Relaxed point defects in Si2CuN3 (Cmc21)

Each is one defect in a periodic cell, named by the atoms that it adds and removes. Nearby atoms may have rearranged, and its site needn't be the most stable one. Unless it was free, the lattice is the bulk crystal's, which may come from another functional.

Cu in place of one N atom (Cu17N47Si32, charge +2), loosely relaxed in r2SCAN:
96
Lattice="0 -10.6034 0 -9.2139 -5.3017 0 0 -5.3017 -9.7326" pbc="T T T"
Cu -4.618 -15.213 -9.665
Cu -4.596 -9.919 -9.659
Cu 0.001 -7.32 -9.611
N -6.443 -17.824 -7.998
N -7.411 -15.165 -8.014
N -1.828 -15.174 -8.004
N -6.428 -12.525 -8.002
N -2.772 -12.523 -7.998
N -7.382 -9.872 -8.005
N -1.803 -9.865 -8.013
N -2.781 -7.221 -8.003
Cu -9.209 -19.307 -7.865
N -4.614 -14.672 -7.71
N 0.001 -12.057 -7.664
N -9.212 -12.007 -7.699
N -4.598 -9.365 -7.712
Si -7.655 -16.752 -7.314
Si -6.161 -14.118 -7.313
Si -3.073 -14.116 -7.316
Si -7.657 -11.476 -7.316
Si -1.558 -11.452 -7.315
Si -6.14 -8.811 -7.317
Si -3.05 -8.814 -7.314
Si -1.553 -6.174 -7.315
Cu -4.607 -16.638 -7.238
Cu -4.607 -11.321 -7.216
Cu 0.001 -8.693 -7.232
N -7.392 -16.644 -5.567
N -6.428 -14.013 -5.573
N -2.778 -14.002 -5.573
N -7.366 -11.388 -5.577
N -1.822 -11.341 -5.568
N -6.433 -8.697 -5.573
N -2.787 -8.712 -5.573
N -1.842 -6.085 -5.575
Cu -0.002 -3.302 -5.604
N -4.596 -11.867 -5.27
N -0.001 -9.174 -5.252
N -4.615 -6.566 -5.286
Si -7.658 -15.026 -4.856
Si -6.129 -12.439 -4.861
Si -3.059 -12.407 -4.855
Si -1.556 -9.726 -4.855
Si -6.152 -7.104 -4.857
Si -3.084 -7.136 -4.864
Cu -4.619 -15.218 -4.79
Cu -9.211 -12.445 -4.816
Cu -4.593 -9.894 -4.809
Si -7.566 -9.834 -4.837
Si -1.648 -4.532 -4.832
Cu -9.212 -17.128 -4.673
N -7.385 -15.168 -3.12
N -6.433 -12.527 -3.132
N -2.762 -12.53 -3.134
N -7.368 -9.893 -3.115
N -1.829 -9.867 -3.119
N -6.447 -7.228 -3.135
N -2.783 -7.227 -3.135
N -1.847 -4.593 -3.111
N -4.606 -14.658 -2.86
N -4.608 -9.363 -2.863
N -9.212 -17.33 -2.762
N 0 -6.726 -2.846
Cu -0.009 -3.428 -2.612
Si -6.147 -14.114 -2.431
Si -7.667 -11.492 -2.425
Si -1.567 -11.462 -2.416
Si -6.141 -8.811 -2.428
Si -3.069 -8.815 -2.432
Si -7.644 -6.16 -2.416
Si -1.549 -6.194 -2.425
Si -3.072 -3.507 -2.425
Cu -4.623 -11.313 -2.342
Cu -0.002 -8.678 -2.331
Cu -4.599 -6.006 -2.346
N -6.434 -14.015 -0.7
N -7.399 -11.373 -0.691
N -1.845 -11.372 -0.694
N -6.43 -8.716 -0.702
N -2.78 -8.714 -0.701
N -7.367 -6.07 -0.694
N -1.815 -6.072 -0.691
N -2.783 -3.415 -0.701
N -0.001 -3.912 -0.508
N -4.615 -11.877 -0.41
N 0 -9.226 -0.37
N -4.599 -6.576 -0.414
Cu -9.212 -12.45 -0.02
Si -6.156 -12.424 -0.002
Si -7.682 -9.759 -0.03
Si -1.57 -9.789 -0.024
Si -6.139 -7.128 -0.002
Si -3.058 -7.123 -0.002
Si -7.643 -4.487 -0.025
Si -1.532 -4.458 -0.028
Si -3.073 -1.826 -0.003

Cu in place of one N atom (Cu17N47Si32, charge -2), loosely relaxed in r2SCAN:
96
Lattice="0 -10.6034 0 -9.2139 -5.3017 0 0 -5.3017 -9.7326" pbc="T T T"
Cu -4.61 -15.187 -9.698
Cu -9.175 -12.48 -9.684
Si -6.199 -12.414 -9.73
Cu -4.83 -9.948 -9.557
Cu -9.119 -18.099 -9.497
N -1.819 -15.237 -8.062
N -2.674 -12.565 -8.058
N -1.888 -9.865 -8.063
N -6.264 -17.598 -7.997
N -7.369 -15.117 -8.03
N -6.483 -12.552 -7.992
N -2.838 -7.193 -8.032
N -9.173 -17.164 -7.779
N -4.567 -14.622 -7.742
Cu -7.799 -9.69 -7.688
N -4.606 -9.266 -7.705
N -0.155 -7.116 -7.653
Si -3 -14.134 -7.357
Si -1.563 -11.424 -7.354
Si -7.588 -16.689 -7.322
Si -6.114 -14.112 -7.319
Si -3.056 -8.776 -7.327
Si -1.547 -6.219 -7.34
Cu -4.555 -16.596 -7.241
Si -7.884 -11.678 -7.227
Cu -5.056 -11.136 -7.218
Cu -0.033 -9.023 -7.221
Si -6.111 -8.609 -7.219
Cu -0.058 -13.496 -6.818
N -7.335 -16.662 -5.571
N -6.391 -14.072 -5.574
N -2.741 -14.004 -5.615
N -1.884 -11.319 -5.629
N -2.742 -8.656 -5.6
N -1.795 -6.037 -5.592
N -7.477 -11.597 -5.445
N -6.203 -8.629 -5.421
N -4.629 -11.905 -5.335
Si -7.592 -9.8 -5.274
N -9.202 -14.574 -5.243
N -9.209 -9.154 -5.194
N -4.541 -6.46 -5.242
Si -7.64 -15.087 -4.867
Si -3.069 -12.414 -4.929
Si -1.566 -9.756 -4.895
Si -3.016 -7.077 -4.876
Si -1.533 -4.462 -4.879
Cu -4.558 -15.094 -4.824
Si -6.147 -12.489 -4.844
Cu -4.688 -9.972 -4.8
Si -6.061 -7.05 -4.806
Cu -9.119 -17.757 -4.706
Cu -9.174 -12.63 -4.722
N -2.761 -12.525 -3.196
N -1.873 -9.883 -3.179
N -7.362 -9.85 -3.231
N -1.843 -4.571 -3.158
N -7.348 -15.166 -3.146
N -6.393 -12.521 -3.115
N -6.398 -7.162 -3.102
N -2.745 -7.212 -3.146
N -4.587 -14.665 -2.85
N -4.604 -9.321 -2.858
N -9.21 -17.298 -2.816
N -9.197 -11.951 -2.823
Si -1.558 -11.458 -2.47
Si -7.633 -11.399 -2.486
Si -6.178 -8.809 -2.49
Si -3.061 -8.797 -2.458
Cu -0.007 -8.625 -2.503
Si -3.046 -3.5 -2.463
Si -6.126 -14.103 -2.436
Cu -4.625 -11.292 -2.421
Cu -9.079 -8.741 -2.434
Si -7.655 -6.145 -2.44
Si -1.536 -6.143 -2.437
Cu -4.617 -5.997 -2.297
N -6.425 -13.993 -0.741
N -1.844 -11.359 -0.744
N -7.353 -11.339 -0.732
N -6.437 -8.7 -0.732
N -2.789 -8.702 -0.728
N -7.4 -6.073 -0.74
N -1.882 -6.025 -0.731
N -2.741 -3.364 -0.749
N -0.054 -9.239 -0.648
N -4.595 -11.856 -0.481
N -4.628 -6.574 -0.363
N 0.001 -3.917 -0.431
Si -1.541 -9.772 -0.059
Si -1.556 -4.446 -0.056
Si -7.727 -15.053 -0.026
Si -6.133 -12.399 -0.031
Si -7.661 -9.758 -0.044
Si -3.062 -7.115 -0.02
Si -3.07 -1.802 -0.042

Cu in place of one N atom (Cu17N47Si32, charge -4), loosely relaxed in r2SCAN:
96
Lattice="0 -10.6034 0 -9.2139 -5.3017 0 0 -5.3017 -9.7326" pbc="T T T"
Cu -4.654 -15.252 -9.664
Si -1.604 -15.129 -9.711
Si -6.122 -12.426 -9.721
Si -1.503 -9.757 -9.668
Si -3.09 -7.138 -9.703
Cu -0.036 -12.656 -9.627
Si -2.972 -12.44 -9.622
Cu -4.431 -10.014 -9.607
Cu -0.028 -7.401 -9.551
N -2.024 -15.259 -8.053
N -7.339 -15.125 -8.059
N -7.179 -9.928 -8.098
N -6.402 -17.804 -8.023
N -6.496 -12.521 -8.022
N -1.758 -9.641 -8.029
N -2.855 -7.148 -7.962
N -9.176 -16.958 -7.945
N -2.673 -12.605 -7.902
Cu -8.927 -19.48 -7.773
N -4.67 -14.647 -7.759
N -4.538 -9.333 -7.754
N -0.022 -6.629 -7.732
Si -7.637 -16.702 -7.368
Si -3.139 -14.156 -7.269
Si -6.185 -14.075 -7.324
Si -7.672 -11.422 -7.301
Si -6.063 -8.793 -7.324
Si -2.99 -8.79 -7.327
Cu -0.111 -8.684 -7.256
Si -1.586 -6.125 -7.267
Cu -4.606 -16.628 -7.215
Cu -4.219 -11.263 -7.183
Si -1.047 -12.355 -6.846
Cu -0.165 -3.392 -5.653
N -7.292 -16.563 -5.64
N -6.465 -13.965 -5.582
N -7.361 -11.34 -5.59
N -6.208 -8.716 -5.583
N -2.812 -8.708 -5.554
N -3.127 -14.081 -5.5
N -1.924 -11.365 -5.526
N -1.911 -6.103 -5.542
N -0.032 -9.173 -5.255
N -4.635 -11.793 -5.235
N -4.615 -6.508 -5.222
Si -7.669 -9.646 -4.989
Si -7.688 -15.029 -4.887
Si -6.169 -12.378 -4.89
Si -1.588 -9.799 -4.903
Si -6.155 -7.105 -4.898
Cu -4.718 -15.149 -4.76
Si -3.121 -12.438 -4.839
Cu -4.573 -9.818 -4.803
Si -3.102 -7.143 -4.841
Cu -0.033 -7.126 -4.835
Si -1.71 -4.457 -4.848
Cu -9.095 -17.302 -4.647
N -6.476 -12.511 -3.161
N -7.299 -9.889 -3.183
N -6.436 -7.207 -3.152
Cu -0.016 -3.409 -3.24
N -7.406 -15.149 -3.144
N -2.814 -12.548 -3.1
N -1.848 -9.876 -3.126
N -2.786 -7.25 -3.107
N -2.027 -4.659 -3.088
N -4.675 -14.659 -2.771
N -4.596 -9.351 -2.794
N -0.023 -6.677 -2.82
N -0.006 -11.953 -2.653
Si -7.674 -11.416 -2.463
Si -6.157 -8.809 -2.452
Si -6.206 -14.077 -2.445
Si -1.585 -11.469 -2.415
Cu -4.607 -11.331 -2.383
Si -3.051 -8.817 -2.405
Si -1.591 -6.164 -2.387
Si -7.651 -6.145 -2.432
Si -3.117 -3.532 -2.38
Cu -0.046 -8.629 -2.321
Cu -4.623 -6.027 -2.288
N -6.521 -13.944 -0.743
N -1.903 -11.379 -0.702
N -7.363 -11.314 -0.735
N -6.457 -8.678 -0.731
N -2.735 -8.703 -0.689
N -1.815 -6.068 -0.651
N -7.268 -6.031 -0.739
N -2.786 -3.41 -0.684
N -0.008 -3.919 -0.552
N -4.625 -11.9 -0.438
N -0.012 -9.318 -0.367
N -4.542 -6.644 -0.341
Si -6.18 -12.392 -0.031
Si -7.706 -9.729 -0.045
Si -7.609 -4.488 -0.038

Cu in place of one N atom (Cu17N47Si32, charge +1, atomic moments summing to 0.7 μB), loosely relaxed in r2SCAN:
96
Lattice="0 -10.6034 0 -9.2139 -5.3017 0 0 -5.3017 -9.7326" pbc="T T T"
Cu -4.624 -15.229 -9.686
Si -6.142 -12.432 -9.73
Cu -4.588 -9.931 -9.686
Cu 0.001 -7.33 -9.599
N -6.433 -17.825 -7.997
N -7.423 -15.171 -8.014
N -1.859 -15.169 -7.996
N -6.441 -12.522 -8.001
N -2.781 -12.523 -7.998
N -7.355 -9.865 -7.997
N -1.791 -9.871 -8.013
N -2.771 -7.22 -8.003
N -4.646 -14.673 -7.755
Cu 0 -14.006 -7.817
N -4.567 -9.369 -7.759
N -9.213 -17.352 -7.672
N -9.212 -11.982 -7.698
Si -7.656 -16.764 -7.312
Si -6.179 -14.118 -7.32
Si -3.121 -14.114 -7.314
Si -7.654 -11.458 -7.298
Si -1.556 -11.464 -7.312
Si -6.092 -8.811 -7.315
Si -3.034 -8.815 -7.321
Si -1.557 -6.158 -7.299
Cu -4.615 -16.635 -7.237
Cu -4.598 -11.323 -7.224
Cu 0 -8.676 -7.233
N -7.378 -16.661 -5.568
N -6.438 -14.009 -5.577
N -2.974 -14.018 -5.566
N -7.356 -11.37 -5.571
N -1.834 -11.36 -5.569
N -6.239 -8.714 -5.567
N -2.778 -8.71 -5.577
N -1.857 -6.073 -5.571
Cu -0.001 -3.366 -5.544
N -4.62 -11.819 -5.264
N -0.001 -9.186 -5.257
N -4.594 -6.518 -5.272
Si -7.659 -15.041 -4.86
Si -6.141 -12.427 -4.866
Si -3.099 -12.409 -4.863
Si -7.494 -9.765 -4.865
Si -1.554 -9.742 -4.859
Si -6.114 -7.107 -4.864
Si -3.075 -7.127 -4.868
Si -1.72 -4.468 -4.868
Cu -4.649 -15.173 -4.783
Cu -9.212 -12.431 -4.828
Cu -4.559 -9.858 -4.794
Cu -9.211 -17.171 -4.667
N -7.393 -15.176 -3.121
N -6.438 -12.535 -3.136
N -2.774 -12.532 -3.14
N -7.325 -9.897 -3.116
N -1.819 -9.875 -3.12
N -6.437 -7.232 -3.139
N -2.777 -7.234 -3.138
N -1.887 -4.595 -3.118
N -9.212 -17.346 -2.75
N -4.623 -14.662 -2.826
N -4.589 -9.364 -2.828
N 0.001 -6.716 -2.848
Cu -0.007 -3.461 -2.648
Si -6.163 -14.116 -2.427
Si -7.661 -11.479 -2.44
Si -1.567 -11.474 -2.418
Si -6.129 -8.815 -2.419
Si -3.05 -8.815 -2.427
Si -7.644 -6.172 -2.418
Si -1.552 -6.18 -2.441
Si -3.082 -3.511 -2.42
Cu -4.619 -11.324 -2.349
Cu -0.002 -8.67 -2.323
Cu -4.599 -6.018 -2.349
N -6.449 -14.013 -0.698
N -7.399 -11.374 -0.696
N -1.85 -11.37 -0.694
N -6.438 -8.714 -0.697
N -2.765 -8.712 -0.698
N -7.363 -6.069 -0.694
N -1.815 -6.072 -0.697
N -2.774 -3.413 -0.698
N 0 -3.915 -0.516
N -4.615 -11.894 -0.414
N 0 -9.237 -0.356
N -4.599 -6.593 -0.415
Cu -9.212 -12.458 -0.014
Si -6.16 -12.426 -0.003
Si -7.685 -9.763 -0.031
Si -1.572 -9.791 -0.009
Si -3.053 -7.124 -0.004
Si -7.642 -4.489 -0.01
Si -1.528 -4.462 -0.03
Si -3.071 -1.829 0

Cu in place of one N atom (Cu17N47Si32, charge -1, atomic moments summing to 0.7 μB), loosely relaxed in r2SCAN:
96
Lattice="0 -10.6034 0 -9.2139 -5.3017 0 0 -5.3017 -9.7326" pbc="T T T"
Cu -4.582 -15.198 -9.678
Cu -9.179 -12.487 -9.668
Si -6.168 -12.413 -9.731
Cu -4.747 -9.914 -9.626
Cu -9.09 -18.317 -9.258
N -1.835 -15.258 -8.06
N -2.66 -12.571 -8.055
N -1.909 -9.865 -8.059
N -6.269 -17.599 -8.007
N -7.365 -15.098 -8.032
N -6.48 -12.514 -7.999
N -2.85 -7.212 -8.029
N -9.17 -17.145 -7.764
Cu -7.983 -9.602 -7.814
N -4.575 -14.598 -7.74
N -4.651 -9.287 -7.719
N -0.148 -7.115 -7.638
Si -3 -14.139 -7.355
Si -1.567 -11.413 -7.353
Si -7.577 -16.666 -7.329
Si -6.122 -14.078 -7.324
Si -7.89 -11.61 -7.293
Si -3.097 -8.791 -7.328
Si -6.181 -8.641 -7.301
Si -1.559 -6.238 -7.337
Cu -4.571 -16.566 -7.246
Cu -4.96 -11.163 -7.203
Cu -0.058 -9.025 -7.213
Cu -0.059 -13.445 -6.728
N -7.34 -16.644 -5.581
N -6.416 -14.023 -5.585
N -2.722 -14.007 -5.616
N -1.855 -11.329 -5.617
N -2.769 -8.685 -5.596
N -1.808 -6.055 -5.587
N -7.437 -11.462 -5.504
N -6.32 -8.678 -5.486
N -4.611 -11.893 -5.33
N -4.566 -6.522 -5.271
N -9.205 -14.535 -5.234
N -9.191 -9.177 -5.179
Si -7.604 -9.789 -4.951
Cu -4.578 -15.153 -4.851
Si -7.644 -15.062 -4.876
Si -6.151 -12.438 -4.874
Si -3.059 -12.42 -4.926
Si -1.558 -9.753 -4.891
Si -3.034 -7.1 -4.876
Si -1.534 -4.479 -4.878
Cu -9.183 -12.559 -4.76
Cu -4.64 -9.92 -4.819
Si -6.096 -7.087 -4.848
Cu -9.179 -17.628 -4.714
N -7.344 -15.167 -3.157
N -2.756 -12.529 -3.194
N -7.356 -9.86 -3.172
N -1.848 -9.881 -3.166
N -1.829 -4.575 -3.156
N -6.405 -12.512 -3.145
N -6.405 -7.196 -3.135
N -2.748 -7.219 -3.148
N -4.58 -14.667 -2.893
N -4.594 -9.342 -2.859
N -9.201 -17.311 -2.804
N -9.194 -11.969 -2.824
Si -6.113 -14.097 -2.476
Si -1.551 -11.467 -2.466
Si -6.145 -8.803 -2.46
Si -3.05 -8.805 -2.453
Cu -0.027 -8.634 -2.479
Si -7.638 -6.156 -2.468
Si -3.045 -3.507 -2.47
Si -7.638 -11.437 -2.448
Cu -4.598 -11.325 -2.44
Cu -9.172 -8.71 -2.383
Si -1.535 -6.153 -2.433
Cu -4.598 -5.993 -2.305
N -6.398 -13.976 -0.773
N -7.354 -6.079 -0.769
N -1.833 -11.383 -0.741
N -7.331 -11.323 -0.729
N -6.433 -8.693 -0.726
N -2.763 -8.713 -0.726
N -1.881 -6.027 -0.736
N -2.77 -3.386 -0.746
N -0.024 -9.274 -0.617
N -4.583 -11.844 -0.491
N -4.605 -6.58 -0.371
N -0.005 -3.921 -0.416
Si -1.539 -9.804 -0.05
Si -7.644 -4.472 -0.11
Si -1.565 -4.458 -0.053
Si -6.119 -12.378 -0.041
Si -7.66 -9.75 -0.04
Si -3.041 -7.123 -0.021
Si -3.07 -1.814 -0.039

Cu in place of one N atom (Cu17N47Si32, charge -3, atomic moments summing to 0.6 μB), loosely relaxed in r2SCAN:
96
Lattice="0 -10.6034 0 -9.2139 -5.3017 0 0 -5.3017 -9.7326" pbc="T T T"
Cu -4.646 -15.24 -9.681
Si -1.595 -15.125 -9.709
Cu -0.031 -12.635 -9.661
Si -6.123 -12.431 -9.731
Si -1.506 -9.757 -9.664
Si -3.089 -7.134 -9.7
Si -2.982 -12.442 -9.633
Cu -4.443 -10.013 -9.608
Cu -0.029 -7.398 -9.548
N -7.343 -15.126 -8.057
N -7.205 -9.916 -8.083
N -6.4 -17.799 -8.023
N -1.982 -15.241 -8.03
N -6.481 -12.523 -8.027
N -1.757 -9.651 -8.021
N -2.852 -7.142 -7.957
N -9.177 -16.96 -7.947
N -2.692 -12.604 -7.908
Cu -8.927 -19.412 -7.771
N -4.666 -14.66 -7.765
N -4.54 -9.332 -7.752
N -0.016 -6.625 -7.723
Si -7.639 -16.704 -7.373
Si -3.143 -14.165 -7.271
Si -6.18 -14.082 -7.331
Si -7.659 -11.437 -7.313
Si -6.062 -8.789 -7.328
Si -2.989 -8.79 -7.328
Cu -0.108 -8.683 -7.26
Si -1.581 -6.131 -7.266
Cu -4.613 -16.638 -7.226
Cu -4.25 -11.261 -7.184
Si -1.106 -12.345 -6.909
N -7.336 -16.603 -5.623
N -6.457 -13.981 -5.586
N -7.355 -11.347 -5.599
N -6.207 -8.711 -5.583
N -2.8 -8.701 -5.555
Cu -0.154 -3.382 -5.634
N -3.12 -14.079 -5.503
N -1.878 -11.389 -5.515
N -1.88 -6.071 -5.534
N -0.025 -9.175 -5.26
N -4.628 -11.798 -5.239
N -4.599 -6.499 -5.23
Si -7.633 -9.674 -4.987
Si -7.686 -15.032 -4.884
Si -6.163 -12.39 -4.89
Si -1.58 -9.792 -4.902
Si -6.131 -7.102 -4.896
Cu -4.721 -15.148 -4.758
Si -3.12 -12.439 -4.833
Cu -4.561 -9.821 -4.812
Si -3.081 -7.13 -4.84
Cu -0.028 -7.141 -4.828
Si -1.736 -4.429 -4.801
Cu -9.122 -17.241 -4.661
N -6.479 -12.513 -3.164
N -7.309 -9.884 -3.189
N -6.441 -7.213 -3.16
Cu -0.034 -3.405 -3.208
N -7.416 -15.158 -3.14
N -2.813 -12.552 -3.097
N -1.839 -9.885 -3.126
N -2.781 -7.252 -3.107
N -2.043 -4.659 -3.065
N -4.684 -14.657 -2.776
N -4.593 -9.355 -2.806
N -0.026 -6.672 -2.823
N -0.008 -12.002 -2.678
Si -7.677 -11.419 -2.464
Si -6.152 -8.812 -2.456
Si -6.215 -14.08 -2.443
Si -1.584 -11.478 -2.41
Cu -4.61 -11.326 -2.376
Si -3.048 -8.823 -2.408
Si -7.653 -6.157 -2.433
Si -1.593 -6.169 -2.378
Si -3.135 -3.529 -2.362
Cu -0.045 -8.629 -2.322
Cu -4.627 -6.022 -2.291
N -6.518 -13.948 -0.738
N -1.89 -11.38 -0.695
N -7.37 -11.318 -0.735
N -6.456 -8.685 -0.736
N -2.739 -8.71 -0.687
N -7.28 -6.037 -0.737
N -2.792 -3.409 -0.672
N -1.813 -6.073 -0.644
N -0.012 -3.918 -0.553
N -4.622 -11.896 -0.436
N -0.008 -9.312 -0.366
N -4.547 -6.641 -0.352
Si -6.177 -12.391 -0.034
Si -7.709 -9.73 -0.047
Si -7.612 -4.489 -0.036

Cu in place of one Si atom (Cu17N48Si31, charge -3), loosely relaxed in r2SCAN:
96
Lattice="0 -10.6034 0 -9.2139 -5.3017 0 0 -5.3017 -9.7326" pbc="T T T"
Cu -4.604 -15.106 -9.657
Cu -9.18 -12.512 -9.679
Cu -4.982 -9.987 -9.592
Cu -7.678 -9.785 -9.636
Cu -9.108 -18.162 -9.41
N -6.397 -17.796 -7.989
N -7.369 -15.161 -8.005
N -1.842 -15.169 -8.042
N -6.457 -12.513 -7.992
N -2.769 -12.51 -8.043
N -1.852 -9.858 -8.042
N -2.767 -7.201 -8.025
N -9.195 -17.258 -7.695
N -4.602 -14.633 -7.673
N -7.429 -9.824 -7.687
N -4.612 -9.327 -7.688
N -0.003 -6.735 -7.677
Si -7.63 -16.752 -7.307
Si -6.157 -14.089 -7.303
Si -3.039 -14.1 -7.33
Si -7.676 -11.426 -7.277
Si -1.551 -11.446 -7.347
Cu -4.656 -11.305 -7.263
Si -6.173 -8.803 -7.262
Si -3.063 -8.788 -7.338
Si -1.538 -6.143 -7.331
Cu -9.162 -19.311 -7.248
Cu -4.618 -16.622 -7.244
Cu -9.211 -13.993 -7.248
N -7.348 -16.658 -5.572
N -6.444 -14.013 -5.569
N -2.739 -13.989 -5.599
N -1.86 -11.339 -5.621
N -2.744 -8.681 -5.61
N -1.836 -6.029 -5.593
N -7.412 -11.405 -5.506
N -6.394 -8.695 -5.501
N -9.207 -14.564 -5.292
N -4.613 -11.893 -5.312
N -4.588 -6.573 -5.284
N -9.199 -9.225 -5.249
Si -7.65 -15.08 -4.854
Si -6.158 -12.426 -4.864
Si -3.058 -12.409 -4.901
Si -7.643 -9.776 -4.868
Si -1.559 -9.767 -4.896
Si -3.036 -7.104 -4.894
Si -1.534 -4.454 -4.879
Cu -9.185 -17.882 -4.821
Cu -4.587 -15.221 -4.829
Cu -4.645 -9.941 -4.81
Si -6.129 -7.11 -4.846
Cu -9.168 -12.635 -4.741
N -2.769 -12.5 -3.172
N -1.909 -9.879 -3.199
N -2.743 -7.215 -3.171
N -1.84 -4.551 -3.157
N -7.341 -15.156 -3.137
N -6.411 -12.495 -3.144
N -7.364 -9.852 -3.126
N -6.435 -7.2 -3.138
N -4.575 -14.64 -2.929
N -9.203 -11.913 -2.859
N -0.011 -11.946 -2.931
N -4.617 -9.328 -2.89
Si -1.547 -11.423 -2.465
Si -3.076 -8.793 -2.468
Si -3.053 -3.481 -2.461
Si -6.104 -14.086 -2.414
Cu -9.051 -13.883 -2.437
Si -7.642 -11.445 -2.424
Cu -4.615 -11.31 -2.36
Si -6.152 -8.789 -2.434
Si -7.677 -6.144 -2.407
Si -1.552 -6.134 -2.447
Cu -9.202 -8.575 -2.327
Cu -4.664 -5.943 -2.312
N -6.206 -13.921 -0.76
N -7.48 -6.297 -0.758
N -1.942 -5.993 -0.759
N -2.729 -3.337 -0.751
N -7.336 -11.359 -0.706
N -1.836 -11.328 -0.739
N -6.392 -8.774 -0.689
N -2.895 -8.692 -0.73
N -0.163 -9.124 -0.642
N -4.564 -11.755 -0.373
N -9.207 -9.262 -0.421
N -4.665 -6.577 -0.408
Si -1.571 -9.705 -0.075
Si -6.095 -12.421 -0.025
Si -7.653 -9.793 -0.016
Si -6.228 -7.13 -0.022
Si -3.104 -7.092 -0.044
Si -1.568 -4.444 -0.046
Si -3.04 -1.773 -0.035

Cu in place of one Si atom (Cu17N48Si31, charge -2, atomic moments summing to 0.9 μB), loosely relaxed in r2SCAN:
96
Lattice="0 -10.6034 0 -9.2139 -5.3017 0 0 -5.3017 -9.7326" pbc="T T T"
Cu -4.609 -15.109 -9.662
Cu -9.175 -12.512 -9.679
Cu -4.904 -9.926 -9.658
Cu -7.771 -9.75 -9.652
Cu -9.153 -18.158 -9.436
N -6.405 -17.803 -7.995
N -7.371 -15.163 -8.002
N -1.836 -15.172 -8.045
N -6.45 -12.512 -7.989
N -2.758 -12.516 -8.038
N -1.841 -9.861 -8.032
N -2.763 -7.205 -8.02
N -9.195 -17.28 -7.702
N -4.599 -14.637 -7.683
N -9.208 -12.028 -7.684
N -7.392 -9.845 -7.735
N -4.603 -9.334 -7.705
Cu -9.121 -19.371 -7.289
Si -7.633 -16.755 -7.304
Si -6.153 -14.093 -7.303
Si -3.039 -14.103 -7.325
Si -7.666 -11.439 -7.266
Si -1.544 -11.448 -7.338
Si -6.155 -8.802 -7.264
Si -3.057 -8.793 -7.332
Si -1.534 -6.15 -7.326
Cu -4.613 -16.62 -7.239
Cu -9.207 -13.99 -7.241
Cu -4.648 -11.298 -7.245
N -7.355 -16.658 -5.569
N -6.439 -14.012 -5.569
N -2.739 -13.991 -5.598
N -1.848 -11.342 -5.612
N -2.75 -8.685 -5.602
N -1.826 -6.035 -5.588
N -7.404 -11.396 -5.506
N -6.395 -8.695 -5.509
N -9.205 -14.551 -5.285
N -4.609 -11.89 -5.305
N -9.196 -9.215 -5.275
N -4.589 -6.568 -5.283
Si -7.649 -15.076 -4.856
Si -6.153 -12.425 -4.86
Si -3.055 -12.41 -4.898
Si -7.644 -9.769 -4.867
Si -1.555 -9.765 -4.893
Si -3.038 -7.102 -4.891
Si -1.529 -4.452 -4.883
Cu -9.189 -17.878 -4.812
Cu -4.591 -15.216 -4.825
Cu -9.172 -12.609 -4.756
Cu -4.636 -9.932 -4.813
Si -6.131 -7.107 -4.848
N -2.77 -12.502 -3.168
N -1.892 -9.872 -3.187
N -2.75 -7.209 -3.164
N -1.83 -4.549 -3.155
N -7.349 -15.154 -3.132
N -6.417 -12.495 -3.139
N -7.376 -9.848 -3.125
N -6.434 -7.196 -3.132
N -4.581 -14.638 -2.918
N -0.008 -11.954 -2.914
N -4.619 -9.332 -2.882
N -9.204 -11.935 -2.847
Cu -9.121 -13.904 -2.47
Si -1.548 -11.432 -2.467
Si -3.078 -8.791 -2.471
Si -3.053 -3.485 -2.461
Si -6.113 -14.083 -2.415
Si -7.644 -11.441 -2.422
Cu -4.616 -11.312 -2.361
Si -6.155 -8.789 -2.435
Si -7.675 -6.142 -2.41
Si -1.55 -6.134 -2.445
Cu -9.208 -8.592 -2.336
Cu -4.653 -5.944 -2.304
N -6.248 -13.927 -0.748
N -7.342 -11.352 -0.702
N -1.838 -11.347 -0.737
N -0.18 -9.138 -0.668
N -6.405 -8.751 -0.692
N -2.875 -8.686 -0.729
N -7.474 -6.239 -0.739
N -1.915 -6.009 -0.744
N -2.748 -3.358 -0.74
N -4.566 -11.762 -0.377
N -9.21 -9.248 -0.417
N -4.661 -6.56 -0.391
Si -1.604 -9.738 -0.072
Si -6.099 -12.413 -0.025
Si -7.656 -9.783 -0.012
Si -6.222 -7.121 -0.014
Si -3.101 -7.088 -0.033
Si -1.563 -4.448 -0.036
Si -3.048 -1.788 -0.027
